Relaxed point defects in Bi2O2S (Pnnm)

Each is one defect in a periodic cell, named by the atoms that it adds and removes. Nearby atoms may have rearranged, and its site needn't be the most stable one. Unless it was free, the lattice is the bulk crystal's, which may come from another functional.

Cr in place of one Bi atom (Bi31CrO32S16, charge +3, atomic moments summing to 1.8 μB), loosely relaxed in r2SCAN:
80
Lattice="-7.8404 0 7.6979 -7.8404 0 -7.6979 0 -11.9647 0" pbc="T T T"
O -7.432 -9.099 -5.975
Bi -9.343 -10.231 -5.807
O -8.19 -2.988 -5.778
Bi -6.332 -1.776 -5.805
S -7.888 -11.957 -3.901
O -5.553 -8.965 -3.883
O -9.392 -8.911 -3.912
Bi -11.259 -7.732 -3.859
O -10.137 -2.979 -3.853
O -6.21 -3 -3.875
Bi -7.374 -7.766 -3.792
Bi -8.275 -4.24 -3.796
Bi -4.221 -4.199 -3.757
S -3.914 -0.009 -3.821
Bi -13.178 -10.327 -1.969
O -7.521 -8.912 -1.965
S -9.937 -5.906 -1.954
S -6.05 -5.95 -2.025
S -2.273 -5.754 -1.968
Bi -6.3 -1.711 -1.984
Bi -10.248 -1.642 -1.953
Bi -9.299 -10.251 -1.908
Bi -5.372 -10.224 -1.872
O -11.39 -9.022 -1.943
O -3.554 -8.97 -1.898
O -8.161 -2.95 -1.943
O -12.044 -2.94 -1.902
O -4.257 -2.939 -1.945
Bi -2.322 -1.68 -1.911
S -14.239 -6.387 -1.04
S -7.762 -11.806 -0.002
S -3.859 -11.815 -0.008
O -13.355 -9.105 -0.007
O -9.427 -8.943 -0.001
O -5.572 -8.892 -0.003
O -1.449 -8.74 -0.008
Cr -15.112 -8.37 0.001
Bi -11.299 -7.787 0.006
Bi -7.374 -7.642 0.011
Bi -3.374 -7.645 0.009
Bi -0.545 -4.292 -0.006
Bi -8.201 -4.187 -0.008
Bi -4.33 -4.185 -0.005
Bi -11.98 -4.122 -0.005
O -14.04 -3.089 0.001
O -2.378 -2.961 -0.001
O -10.094 -2.95 -0.001
O -6.222 -2.927 0.002
S -0.139 -0.131 -0.004
S -11.689 -0.009 0.002
S -14.214 -6.402 1.03
Bi -9.296 -10.251 1.903
Bi -5.367 -10.228 1.86
O -11.391 -9.02 1.946
O -3.551 -8.97 1.897
S -9.95 -5.893 1.941
O -8.16 -2.95 1.936
O -12.048 -2.945 1.893
O -4.255 -2.937 1.941
Bi -2.32 -1.682 1.919
Bi -13.181 -10.319 1.958
O -7.519 -8.914 1.974
S -6.056 -5.946 2.035
S -2.27 -5.761 1.964
Bi -6.308 -1.707 2.005
Bi -10.255 -1.64 1.966
Bi -4.228 -4.198 3.745
S -3.89 -11.953 3.805
Bi -7.373 -7.786 3.815
Bi -8.273 -4.245 3.775
O -5.549 -8.975 3.876
O -9.394 -8.911 3.908
Bi -11.265 -7.733 3.872
O -10.14 -2.983 3.855
O -6.211 -3.006 3.881
S -7.897 -0.005 3.89
Bi -9.344 -10.231 5.814
O -8.191 -2.992 5.773
Bi -6.337 -1.775 5.826
O -7.43 -9.101 5.97

Cr in place of one Bi atom (Bi31CrO32S16, charge +1, atomic moments summing to 1.9 μB), loosely relaxed in r2SCAN:
80
Lattice="-7.8404 0 7.6979 -7.8404 0 -7.6979 0 -11.9647 0" pbc="T T T"
S -6.368 -6.319 -6.151
O -7.413 -9.039 -5.903
Bi -9.242 -10.208 -5.787
O -8.161 -3.011 -5.769
Bi -6.298 -1.783 -5.786
S -7.881 -11.882 -3.933
O -9.445 -8.958 -3.886
Bi -11.272 -7.748 -3.858
Bi -7.33 -7.688 -3.897
O -6.211 -3.003 -3.851
O -5.539 -8.961 -3.838
Bi -8.249 -4.214 -3.809
Bi -4.243 -4.238 -3.754
O -10.137 -2.985 -3.843
S -3.958 -0.053 -3.844
S -6.016 -5.923 -2.056
Bi -13.235 -10.284 -1.984
S -2.251 -5.755 -1.981
Bi -9.305 -10.238 -1.927
Bi -5.393 -10.186 -1.869
O -11.44 -9.007 -1.925
O -7.499 -8.998 -1.877
O -3.534 -8.972 -1.864
S -9.975 -5.928 -1.9
O -12.086 -2.994 -1.891
O -8.16 -2.95 -1.922
O -4.245 -2.957 -1.937
Bi -10.287 -1.689 -1.926
Bi -6.273 -1.718 -1.923
Bi -2.332 -1.699 -1.881
S -7.863 -11.932 -0.002
O -13.443 -9.006 -0.001
O -9.486 -8.92 -0.003
O -5.525 -8.872 -0.004
O -1.29 -8.567 -0.005
Cr -15.03 -8.055 0.004
Bi -11.339 -7.736 0.005
Bi -7.414 -7.716 0.002
Bi -3.316 -7.634 0.008
Bi -0.388 -4.367 -0.011
Bi -12.075 -4.234 -0.005
Bi -8.236 -4.215 -0.007
Bi -4.278 -4.222 -0.007
O -14.06 -3.09 0.002
O -10.133 -3.009 0.002
O -6.194 -2.958 0.001
O -2.332 -2.997 -0.001
S -11.815 -0.074 -0.001
S -3.973 -0.058 -0.008
S -0.139 -0.145 -0.004
Bi -9.299 -10.238 1.923
Bi -5.392 -10.186 1.86
O -11.435 -9.009 1.929
O -7.497 -8.994 1.879
O -3.536 -8.969 1.865
S -9.98 -5.918 1.902
O -12.088 -2.991 1.888
O -4.245 -2.959 1.931
O -8.157 -2.947 1.916
Bi -10.291 -1.684 1.94
Bi -6.275 -1.716 1.943
Bi -2.329 -1.707 1.898
Bi -13.233 -10.281 1.968
S -2.255 -5.758 1.982
S -6.022 -5.916 2.055
Bi -4.252 -4.242 3.74
O -5.542 -8.961 3.829
Bi -8.25 -4.217 3.789
O -10.135 -2.987 3.844
S -3.942 -0.036 3.837
S -7.868 -11.875 3.921
O -9.442 -8.955 3.881
Bi -11.274 -7.749 3.869
Bi -7.332 -7.685 3.907
O -6.208 -3.002 3.854
Bi -9.237 -10.199 5.787
O -8.158 -3.013 5.765
Bi -6.303 -1.782 5.808
O -7.407 -9.027 5.905
S -6.356 -6.31 6.151

Cr in place of one Bi atom (Bi31CrO32S16, charge -1, atomic moments summing to 3.3 μB), loosely relaxed in r2SCAN:
80
Lattice="-7.8404 0 7.6979 -7.8404 0 -7.6979 0 -11.9647 0" pbc="T T T"
S -7.845 -0.007 -7.691
O -7.546 -9.022 -5.774
O -8.136 -3.017 -5.78
Bi -6.313 -1.764 -5.798
Bi -9.424 -10.272 -5.711
S -5.854 -5.945 -5.673
Bi -7.373 -7.655 -3.972
S -7.827 -11.919 -3.851
O -5.572 -8.94 -3.861
Bi -4.38 -4.302 -3.882
S -11.715 -11.934 -3.846
O -9.516 -8.95 -3.849
Bi -11.334 -7.686 -3.848
Bi -8.262 -4.233 -3.819
O -10.083 -2.966 -3.85
O -6.182 -2.992 -3.839
Bi -13.283 -10.275 -1.961
Bi -9.359 -10.187 -1.921
Bi -5.487 -10.175 -1.892
O -11.471 -8.98 -1.917
O -3.614 -8.959 -1.921
O -7.533 -8.945 -1.909
S -9.858 -5.914 -1.917
S -5.91 -5.946 -1.939
S -2.003 -5.941 -1.914
O -12.054 -2.957 -1.918
O -4.221 -2.953 -1.895
O -8.126 -2.94 -1.914
Bi -2.349 -1.781 -1.89
Bi -10.234 -1.684 -1.939
Bi -6.259 -1.713 -1.912
S -7.79 -11.904 0
S -3.921 -11.928 -0.002
O -13.416 -9.036 -0.002
O -1.622 -8.96 -0.005
O -9.53 -8.896 -0.001
O -5.588 -8.896 -0.004
Cr -15.349 -8.568 -0.002
Bi -11.476 -7.739 -0.006
Bi -7.453 -7.669 0.002
Bi -3.399 -7.654 0.002
Bi -0.39 -4.412 -0.034
Bi -12.094 -4.227 -0.016
Bi -8.26 -4.217 -0.014
Bi -4.339 -4.237 -0.018
O -2.231 -3.083 0.004
O -14.001 -3.042 0.005
O -10.102 -2.98 0
O -6.19 -2.98 0
S -11.761 -0.022 0.003
Bi -13.288 -10.276 1.936
Bi -9.358 -10.186 1.898
Bi -5.483 -10.176 1.876
O -11.471 -8.98 1.923
O -3.612 -8.957 1.919
O -7.534 -8.942 1.916
S -9.867 -5.896 1.938
O -12.054 -2.963 1.918
O -4.22 -2.959 1.897
O -8.125 -2.943 1.912
Bi -2.344 -1.781 1.9
Bi -6.27 -1.705 1.929
S -1.999 -5.962 1.95
S -5.906 -5.945 1.954
Bi -10.241 -1.684 1.964
S -11.721 -11.944 3.848
S -7.827 -11.94 3.844
O -9.516 -8.952 3.842
Bi -11.346 -7.701 3.838
Bi -4.376 -4.286 3.849
Bi -8.273 -4.246 3.787
O -6.185 -2.986 3.842
O -5.575 -8.941 3.852
O -10.077 -2.964 3.855
Bi -7.371 -7.658 3.975
Bi -9.434 -10.261 5.696
S -5.863 -5.944 5.716
O -7.548 -9.028 5.769
O -8.133 -3.023 5.793
Bi -6.314 -1.767 5.813

Cr in place of one Bi atom (Bi31CrO32S16, atomic moments summing to 2.7 μB), loosely relaxed in r2SCAN:
80
Lattice="-7.8404 0 7.6979 -7.8404 0 -7.6979 0 -11.9647 0" pbc="T T T"
S -6.242 -6.22 -6.068
O -7.433 -9.041 -5.972
Bi -9.304 -10.162 -5.856
O -8.155 -3.005 -5.777
Bi -6.289 -1.78 -5.777
S -7.888 -11.923 -3.927
O -9.466 -8.953 -3.925
O -5.561 -8.959 -3.881
Bi -11.291 -7.733 -3.863
Bi -7.327 -7.655 -3.943
O -10.126 -2.985 -3.851
O -6.195 -3.005 -3.851
S -3.964 -0.061 -3.867
Bi -8.245 -4.238 -3.812
Bi -4.244 -4.246 -3.771
S -6.017 -5.955 -2.077
Bi -13.235 -10.27 -1.951
Bi -9.31 -10.241 -1.964
S -2.22 -5.785 -1.956
Bi -5.443 -10.205 -1.893
O -11.412 -9.004 -1.94
O -7.521 -8.982 -1.913
O -3.621 -8.957 -1.893
S -9.936 -5.885 -1.929
O -12.071 -2.997 -1.901
O -8.145 -2.963 -1.929
O -4.231 -2.963 -1.936
Bi -10.267 -1.694 -1.921
Bi -6.271 -1.721 -1.918
Bi -2.307 -1.703 -1.885
S -7.869 -11.938 -0.005
O -13.298 -8.977 -0.002
O -9.473 -8.963 -0.003
O -5.598 -8.935 -0.005
O -1.517 -8.655 -0.005
Cr -14.959 -8.026 0.001
Bi -11.328 -7.751 0.006
Bi -7.452 -7.736 0.002
Bi -3.432 -7.63 0.006
Bi -0.344 -4.38 -0.009
Bi -12.075 -4.245 -0.006
Bi -8.235 -4.228 -0.007
Bi -4.248 -4.206 -0.004
O -14.042 -3.09 0.003
O -10.109 -3.007 0.003
O -6.18 -2.962 0.001
O -2.322 -2.996 0.001
S -11.801 -0.086 0
S -0.127 -0.14 -0.006
S -3.964 -0.003 -0.01
Bi -13.234 -10.269 1.935
Bi -5.441 -10.206 1.881
O -11.408 -9.007 1.943
O -7.521 -8.98 1.914
O -3.622 -8.955 1.893
S -9.935 -5.881 1.928
O -12.072 -2.996 1.899
O -8.142 -2.961 1.925
O -4.232 -2.963 1.932
Bi -10.272 -1.689 1.94
Bi -6.276 -1.717 1.946
Bi -2.304 -1.706 1.905
Bi -9.307 -10.242 1.953
S -2.228 -5.784 1.959
S -6.022 -5.952 2.078
Bi -8.247 -4.241 3.793
Bi -4.25 -4.246 3.758
S -7.879 -11.927 3.913
O -9.465 -8.954 3.917
O -5.567 -8.961 3.87
Bi -11.293 -7.734 3.872
Bi -7.333 -7.657 3.948
O -10.125 -2.989 3.854
O -6.194 -3.003 3.856
S -3.954 -0.046 3.856
O -8.153 -3.009 5.775
Bi -6.293 -1.778 5.8
Bi -9.302 -10.158 5.854
O -7.43 -9.034 5.97
S -6.237 -6.217 6.071

Cr in place of one Bi atom (Bi31CrO32S16, charge +2, atomic moments summing to 2.5 μB), loosely relaxed in r2SCAN:
80
Lattice="-7.8404 0 7.6979 -7.8404 0 -7.6979 0 -11.9647 0" pbc="T T T"
O -7.429 -9.071 -5.996
Bi -9.343 -10.194 -5.819
O -8.173 -3.008 -5.777
Bi -6.324 -1.781 -5.792
S -7.899 -11.956 -3.914
O -5.555 -8.965 -3.878
O -9.413 -8.919 -3.917
Bi -11.267 -7.725 -3.856
O -10.132 -2.98 -3.852
O -6.204 -3.005 -3.863
Bi -7.348 -7.726 -3.833
Bi -8.271 -4.243 -3.795
Bi -4.223 -4.214 -3.757
S -3.922 -0.014 -3.833
S -6.043 -5.955 -2.062
Bi -13.188 -10.313 -1.974
S -2.27 -5.761 -1.97
Bi -6.295 -1.715 -1.972
Bi -9.297 -10.24 -1.922
Bi -5.396 -10.214 -1.875
O -11.395 -9.017 -1.937
O -3.568 -8.963 -1.892
O -7.52 -8.923 -1.949
S -9.933 -5.899 -1.949
O -12.06 -2.962 -1.897
O -8.156 -2.952 -1.937
O -4.245 -2.941 -1.941
Bi -10.262 -1.668 -1.944
Bi -2.293 -1.699 -1.896
S -14.217 -6.376 -1.271
S -7.775 -11.826 -0.004
S -3.849 -11.816 -0.01
O -13.339 -9.071 -0.005
O -9.445 -8.94 0
O -5.579 -8.896 -0.004
O -1.462 -8.702 -0.008
Cr -15.074 -8.277 -0.001
Bi -11.344 -7.772 0.008
Bi -7.416 -7.681 0.008
Bi -3.392 -7.627 0.009
Bi -0.44 -4.364 -0.006
Bi -12.026 -4.18 -0.004
Bi -8.218 -4.194 -0.008
Bi -4.292 -4.177 -0.005
O -14.05 -3.094 0.001
O -10.101 -2.976 0
O -2.353 -2.979 -0.002
O -6.207 -2.933 0
S -0.159 -0.155 -0.005
S -11.718 -0.015 0.001
S -14.204 -6.384 1.27
Bi -9.291 -10.244 1.917
Bi -5.392 -10.216 1.865
O -11.395 -9.019 1.942
O -3.567 -8.961 1.892
S -9.94 -5.89 1.94
O -12.062 -2.965 1.891
O -8.154 -2.952 1.928
O -4.245 -2.94 1.935
Bi -2.291 -1.702 1.907
Bi -13.191 -10.309 1.961
O -7.517 -8.923 1.956
S -2.278 -5.764 1.968
Bi -10.268 -1.665 1.957
Bi -6.302 -1.708 1.992
S -6.05 -5.952 2.069
Bi -4.231 -4.212 3.745
S -3.899 -11.957 3.819
Bi -8.268 -4.247 3.776
O -5.554 -8.968 3.872
O -9.414 -8.919 3.914
Bi -11.274 -7.725 3.868
Bi -7.351 -7.735 3.853
O -10.131 -2.982 3.853
O -6.206 -3.007 3.868
S -7.9 0.001 3.9
Bi -9.343 -10.193 5.825
O -8.172 -3.011 5.773
Bi -6.327 -1.778 5.813
O -7.426 -9.072 5.991

Cr in place of one Bi atom (Bi31CrO32S16, charge +4, atomic moments summing to 1 μB), loosely relaxed in r2SCAN:
80
Lattice="-7.8404 0 7.6979 -7.8404 0 -7.6979 0 -11.9647 0" pbc="T T T"
O -7.427 -9.133 -6.071
Bi -9.409 -10.206 -5.848
O -8.214 -3.001 -5.779
Bi -6.352 -1.786 -5.824
S -11.737 -11.888 -3.868
O -5.551 -8.954 -3.881
O -9.379 -8.908 -3.942
Bi -11.24 -7.716 -3.858
O -6.224 -3.004 -3.882
S -7.907 -0.026 -3.887
S -3.922 -11.909 -3.842
Bi -7.358 -7.744 -3.782
Bi -8.285 -4.237 -3.793
Bi -4.241 -4.18 -3.753
O -10.143 -2.966 -3.84
S -6.064 -5.947 -2.054
Bi -13.088 -10.363 -2.037
O -7.518 -8.898 -1.969
S -2.269 -5.749 -1.967
Bi -6.321 -1.694 -1.995
Bi -9.283 -10.25 -1.935
Bi -5.388 -10.203 -1.861
O -11.361 -9.017 -1.949
O -3.563 -8.953 -1.9
S -9.912 -5.933 -1.933
O -12.05 -2.941 -1.893
O -8.173 -2.944 -1.939
O -4.262 -2.931 -1.944
Bi -10.23 -1.673 -1.945
Bi -2.282 -1.692 -1.894
S -14.244 -6.429 -1.033
S -11.736 -11.933 -0.001
S -7.758 -11.811 -0.002
S -3.818 -11.737 -0.008
O -13.331 -9.114 -0.007
O -9.397 -8.945 0.001
O -5.586 -8.877 -0.004
O -1.496 -8.759 -0.008
Cr -14.977 -8.45 -0.001
Bi -11.224 -7.752 0.007
Bi -7.395 -7.629 0.006
Bi -3.379 -7.605 0.01
Bi -0.569 -4.34 -0.005
Bi -8.197 -4.191 -0.008
Bi -4.352 -4.152 -0.006
Bi -12.001 -4.123 -0.004
O -14.055 -3.117 0.002
O -10.093 -2.961 -0.001
O -2.384 -2.966 0
O -6.237 -2.914 0.002
S -0.227 -0.237 -0.003
S -14.199 -6.435 1.035
Bi -5.383 -10.207 1.843
Bi -9.283 -10.247 1.929
O -3.562 -8.953 1.898
S -9.925 -5.919 1.921
O -12.055 -2.946 1.884
O -8.174 -2.944 1.932
O -4.26 -2.93 1.94
Bi -2.283 -1.696 1.9
Bi -13.094 -10.359 2.025
O -11.361 -9.018 1.952
O -7.516 -8.9 1.974
S -2.265 -5.76 1.959
Bi -10.235 -1.671 1.957
Bi -6.331 -1.69 2.018
S -6.071 -5.949 2.066
Bi -4.248 -4.175 3.744
Bi -7.355 -7.761 3.797
Bi -8.285 -4.244 3.775
O -10.146 -2.969 3.842
O -5.547 -8.964 3.872
O -9.381 -8.909 3.938
Bi -11.245 -7.716 3.871
O -6.224 -3.01 3.888
S -7.917 -0.048 3.878
O -8.215 -3.005 5.775
Bi -6.359 -1.784 5.845
Bi -9.415 -10.204 5.855
O -7.425 -9.136 6.068

Cr in place of one Bi atom (Bi31CrO32S16, charge +4, atomic moments summing to 1.1 μB), loosely relaxed in HSE06:
80
Lattice="-7.8404 0 7.6979 -7.8404 0 -7.6979 0 -11.9647 0" pbc="T T T"
O -7.396 -9.188 -6.079
Bi -9.332 -10.181 -5.818
O -8.204 -2.994 -5.767
Bi -6.349 -1.787 -5.805
O -9.371 -8.907 -3.957
O -5.536 -8.924 -3.891
Bi -11.197 -7.703 -3.869
O -10.145 -2.969 -3.85
O -6.218 -3.002 -3.866
S -8.012 -0.059 -3.949
Bi -8.326 -4.238 -3.773
S -3.976 -0.027 -3.816
Bi -7.325 -7.719 -3.73
Bi -4.253 -4.171 -3.725
Bi -13.066 -10.258 -1.965
O -11.334 -8.963 -1.952
O -7.525 -8.898 -1.956
S -6.065 -5.969 -2.026
S -9.878 -5.933 -1.991
Bi -6.306 -1.71 -2.003
Bi -9.246 -10.256 -1.898
O -3.544 -8.968 -1.898
S -2.296 -5.693 -1.921
O -12.048 -2.957 -1.905
O -8.174 -2.95 -1.936
O -4.292 -2.922 -1.929
Bi -10.243 -1.678 -1.925
Bi -2.236 -1.665 -1.911
Bi -5.337 -10.223 -1.849
S -14.301 -6.431 -1.078
S -11.758 -11.926 -0.058
O -1.417 -8.704 -0.058
S -7.797 -11.764 0.007
S -3.878 -11.736 -0.004
O -13.264 -9.084 -0.041
O -9.43 -8.956 0.01
O -5.58 -8.878 -0.011
Cr -15.033 -8.45 -0.031
Bi -11.259 -7.757 0.015
Bi -7.368 -7.625 0.004
Bi -3.324 -7.604 -0.006
Bi -0.617 -4.366 -0.018
Bi -8.22 -4.163 -0.004
Bi -12.011 -4.109 0.013
Bi -4.342 -4.125 0.01
O -14.005 -3.089 0.007
O -2.381 -2.961 0.017
O -10.106 -2.949 -0.001
O -6.255 -2.898 0.012
S -0.317 -0.329 0.016
S -14.242 -6.443 0.983
Bi -5.324 -10.207 1.789
Bi -9.262 -10.244 1.89
O -3.533 -8.951 1.876
S -2.286 -5.719 1.909
O -12.051 -2.958 1.913
O -8.186 -2.946 1.94
O -4.292 -2.912 1.942
Bi -2.201 -1.687 1.873
Bi -13.126 -10.303 2.019
O -11.363 -8.993 1.958
O -7.513 -8.918 1.969
S -9.911 -5.924 1.978
Bi -10.25 -1.657 2.019
Bi -6.328 -1.714 2.023
S -6.074 -5.977 2.059
Bi -7.301 -7.738 3.74
Bi -4.238 -4.159 3.736
Bi -8.31 -4.247 3.765
S -3.987 -11.911 3.858
O -5.516 -8.927 3.92
Bi -11.216 -7.72 3.86
O -10.148 -2.972 3.851
O -6.217 -3.015 3.881
S -8.095 -0.169 3.927
O -9.377 -8.912 3.956
Bi -9.376 -10.195 5.803
O -8.205 -3.024 5.771
Bi -6.364 -1.813 5.843
O -7.342 -9.305 6.058

Cr in place of one Bi atom (Bi31CrO32S16, charge +3, atomic moments summing to 1.8 μB), loosely relaxed in HSE06:
80
Lattice="-7.8404 0 7.6979 -7.8404 0 -7.6979 0 -11.9647 0" pbc="T T T"
O -7.396 -9.129 -5.995
Bi -9.296 -10.241 -5.799
O -8.213 -3 -5.774
Bi -6.383 -1.783 -5.804
O -5.524 -8.957 -3.88
O -9.364 -8.91 -3.919
Bi -11.209 -7.734 -3.862
O -10.165 -2.976 -3.855
O -6.225 -3.002 -3.867
S -7.917 -0.015 -3.91
Bi -7.329 -7.769 -3.763
Bi -8.332 -4.234 -3.774
S -3.916 -0.017 -3.821
Bi -4.25 -4.182 -3.74
Bi -13.137 -10.313 -1.983
O -7.501 -8.915 -1.957
S -9.942 -5.897 -1.969
S -6.069 -5.948 -2.025
S -2.301 -5.733 -1.951
Bi -6.34 -1.718 -1.994
Bi -10.3 -1.639 -1.951
Bi -9.254 -10.251 -1.896
Bi -5.322 -10.228 -1.856
O -11.367 -9.011 -1.944
O -3.523 -8.973 -1.901
O -12.071 -2.941 -1.901
O -8.181 -2.947 -1.94
O -4.275 -2.927 -1.939
Bi -2.333 -1.686 -1.913
S -14.267 -6.415 -1.034
S -7.75 -11.769 -0.002
S -3.83 -11.772 -0.011
O -13.311 -9.105 -0.006
O -9.42 -8.946 0.001
O -5.542 -8.887 -0.004
O -1.413 -8.744 -0.009
Cr -15.065 -8.402 -0.001
Bi -11.274 -7.795 0.007
Bi -7.329 -7.639 0.01
Bi -3.316 -7.647 0.009
Bi -0.592 -4.289 -0.009
Bi -8.242 -4.171 -0.007
Bi -4.365 -4.167 -0.005
Bi -12.014 -4.103 -0.004
O -14.057 -3.092 0.003
O -10.12 -2.951 -0.001
O -2.394 -2.956 -0.002
O -6.245 -2.917 -0.001
S -0.176 -0.175 -0.007
S -11.676 -0.006 0.002
S -14.24 -6.43 1.022
Bi -5.314 -10.232 1.843
Bi -9.252 -10.252 1.892
O -11.367 -9.01 1.947
O -3.521 -8.971 1.898
S -2.297 -5.739 1.947
O -12.074 -2.945 1.895
O -8.179 -2.948 1.932
O -4.273 -2.925 1.934
Bi -2.332 -1.687 1.921
Bi -13.141 -10.308 1.973
O -7.498 -8.917 1.966
S -9.96 -5.881 1.955
S -6.078 -5.942 2.034
Bi -6.349 -1.712 2.017
Bi -10.307 -1.633 1.964
Bi -4.261 -4.181 3.729
S -3.892 -11.959 3.804
Bi -7.327 -7.789 3.788
Bi -8.329 -4.242 3.754
O -5.521 -8.971 3.873
O -9.364 -8.911 3.917
Bi -11.214 -7.737 3.877
O -10.164 -2.979 3.856
O -6.227 -3.003 3.872
S -7.923 -0.032 3.896
Bi -9.299 -10.236 5.812
O -8.213 -3.003 5.771
Bi -6.389 -1.784 5.83
O -7.391 -9.129 5.986

Cr in place of one Bi atom (Bi31CrO32S16, charge +2, atomic moments summing to 2.7 μB), relaxed in HSE06:
80
Lattice="-7.8404 0 7.6979 -7.8404 0 -7.6979 0 -11.9647 0" pbc="T T T"
O -7.429 -9.158 -5.952
Bi -9.281 -10.271 -5.802
O -8.187 -2.98 -5.786
Bi -6.342 -1.781 -5.78
S -7.955 -0.022 -3.954
O -9.406 -8.92 -3.928
O -5.553 -8.948 -3.915
Bi -11.249 -7.742 -3.893
O -10.142 -2.995 -3.872
O -6.181 -2.997 -3.865
Bi -7.38 -7.783 -3.82
Bi -4.224 -4.195 -3.751
S -3.975 -0.085 -3.843
Bi -8.32 -4.276 -3.728
Bi -13.202 -10.291 -1.984
O -7.539 -8.901 -1.98
S -6.065 -5.972 -2.024
S -9.908 -5.843 -2.004
Bi -6.273 -1.746 -1.986
Bi -9.277 -10.236 -1.886
O -11.391 -9.008 -1.938
O -3.58 -8.964 -1.912
S -2.278 -5.763 -1.947
O -8.136 -2.958 -1.945
O -12.044 -2.949 -1.908
O -4.262 -2.947 -1.934
Bi -2.267 -1.706 -1.922
Bi -10.296 -1.618 -1.936
Bi -5.358 -10.232 -1.832
S -14.151 -6.269 -1.049
S -3.901 -11.762 -0.015
S -7.769 -11.742 -0.006
O -13.285 -9.079 -0.008
O -9.457 -8.959 0
O -5.6 -8.912 -0.007
O -1.452 -8.709 -0.029
Cr -15.101 -8.332 -0.012
Bi -11.356 -7.83 0.001
Bi -7.347 -7.629 0.012
Bi -3.311 -7.609 0.005
Bi -0.505 -4.269 -0.006
Bi -8.223 -4.157 -0.007
Bi -4.318 -4.176 0.002
Bi -11.985 -4.121 0.001
O -14.022 -3.073 0.005
O -2.377 -2.963 0
O -10.085 -2.928 -0.004
O -6.209 -2.92 -0.004
S -11.68 -0.079 0.001
S -0.174 -0.149 -0.009
S -14.145 -6.29 1.021
Bi -5.337 -10.237 1.826
Bi -9.272 -10.236 1.878
O -11.394 -9.005 1.939
O -3.574 -8.956 1.904
S -2.277 -5.774 1.945
O -12.049 -2.953 1.911
O -8.133 -2.967 1.94
O -4.26 -2.946 1.937
Bi -2.276 -1.713 1.938
Bi -13.215 -10.281 1.97
O -7.535 -8.904 1.987
S -6.074 -5.96 2.031
S -9.922 -5.824 1.992
Bi -6.296 -1.732 2.032
Bi -10.312 -1.604 1.978
Bi -8.32 -4.291 3.709
Bi -7.379 -7.809 3.847
Bi -4.235 -4.192 3.75
S -3.958 -0.056 3.813
O -5.547 -8.965 3.905
O -9.409 -8.919 3.927
Bi -11.261 -7.746 3.897
O -10.14 -3 3.879
O -6.178 -2.996 3.879
S -7.962 -0.067 3.922
Bi -9.305 -10.246 5.824
O -8.188 -2.979 5.794
Bi -6.349 -1.781 5.812
O -7.421 -9.16 5.925

Cr in place of one Bi atom (Bi31CrO32S16, charge +1, atomic moments summing to 1.9 μB), relaxed in HSE06:
80
Lattice="-7.8404 0 7.6979 -7.8404 0 -7.6979 0 -11.9647 0" pbc="T T T"
S -6.407 -6.358 -6.196
O -7.371 -9.073 -5.894
O -8.184 -3.013 -5.769
Bi -6.336 -1.795 -5.793
Bi -9.17 -10.247 -5.748
S -7.888 -11.855 -3.944
O -9.418 -8.968 -3.882
Bi -11.229 -7.761 -3.864
Bi -7.272 -7.67 -3.915
O -6.231 -3.001 -3.852
S -3.952 -0.091 -3.858
O -5.502 -8.951 -3.844
Bi -8.291 -4.19 -3.796
O -10.164 -2.974 -3.85
Bi -4.275 -4.232 -3.728
S -6.021 -5.916 -2.102
Bi -13.197 -10.27 -1.984
S -2.302 -5.716 -1.967
Bi -9.255 -10.232 -1.923
Bi -5.353 -10.165 -1.858
O -11.412 -9.004 -1.921
O -7.463 -9.003 -1.876
O -3.514 -8.966 -1.876
S -9.971 -5.905 -1.885
O -12.118 -2.989 -1.885
O -8.17 -2.954 -1.922
O -4.273 -2.958 -1.927
Bi -10.351 -1.672 -1.931
Bi -6.304 -1.734 -1.895
Bi -2.375 -1.693 -1.87
S -7.873 -11.936 -0.004
O -13.426 -9.018 0
O -9.447 -8.903 -0.001
O -5.509 -8.888 -0.004
O -1.199 -8.505 -0.01
Cr -14.992 -8.064 0.002
Bi -11.281 -7.716 0.004
Bi -7.382 -7.742 0.002
Bi -3.201 -7.622 0.005
Bi -0.425 -4.348 -0.014
Bi -12.105 -4.214 -0.004
Bi -8.316 -4.216 -0.006
Bi -4.296 -4.22 -0.006
O -14.084 -3.088 0.002
O -10.171 -3.027 0
O -6.206 -2.954 0
O -2.361 -3.01 -0.001
S -0.184 -0.175 -0.007
S -11.851 -0.127 -0.003
S -4.027 -0.111 -0.012
Bi -9.247 -10.231 1.927
Bi -5.351 -10.161 1.85
O -11.408 -9.004 1.926
O -7.459 -9 1.877
O -3.514 -8.957 1.873
S -9.974 -5.893 1.886
O -12.12 -2.987 1.884
O -8.168 -2.952 1.916
O -4.273 -2.96 1.923
Bi -10.355 -1.666 1.94
Bi -6.306 -1.733 1.917
Bi -2.369 -1.704 1.888
Bi -13.198 -10.266 1.969
S -2.309 -5.722 1.966
S -6.031 -5.908 2.103
Bi -4.289 -4.238 3.719
O -5.502 -8.951 3.836
Bi -8.296 -4.193 3.777
O -10.164 -2.974 3.846
S -3.936 -0.073 3.849
S -7.874 -11.848 3.934
O -9.415 -8.964 3.882
Bi -11.233 -7.763 3.875
Bi -7.273 -7.67 3.925
O -6.229 -2.998 3.851
Bi -9.166 -10.233 5.757
O -8.18 -3.017 5.768
Bi -6.341 -1.794 5.813
O -7.361 -9.062 5.89
S -6.395 -6.349 6.195
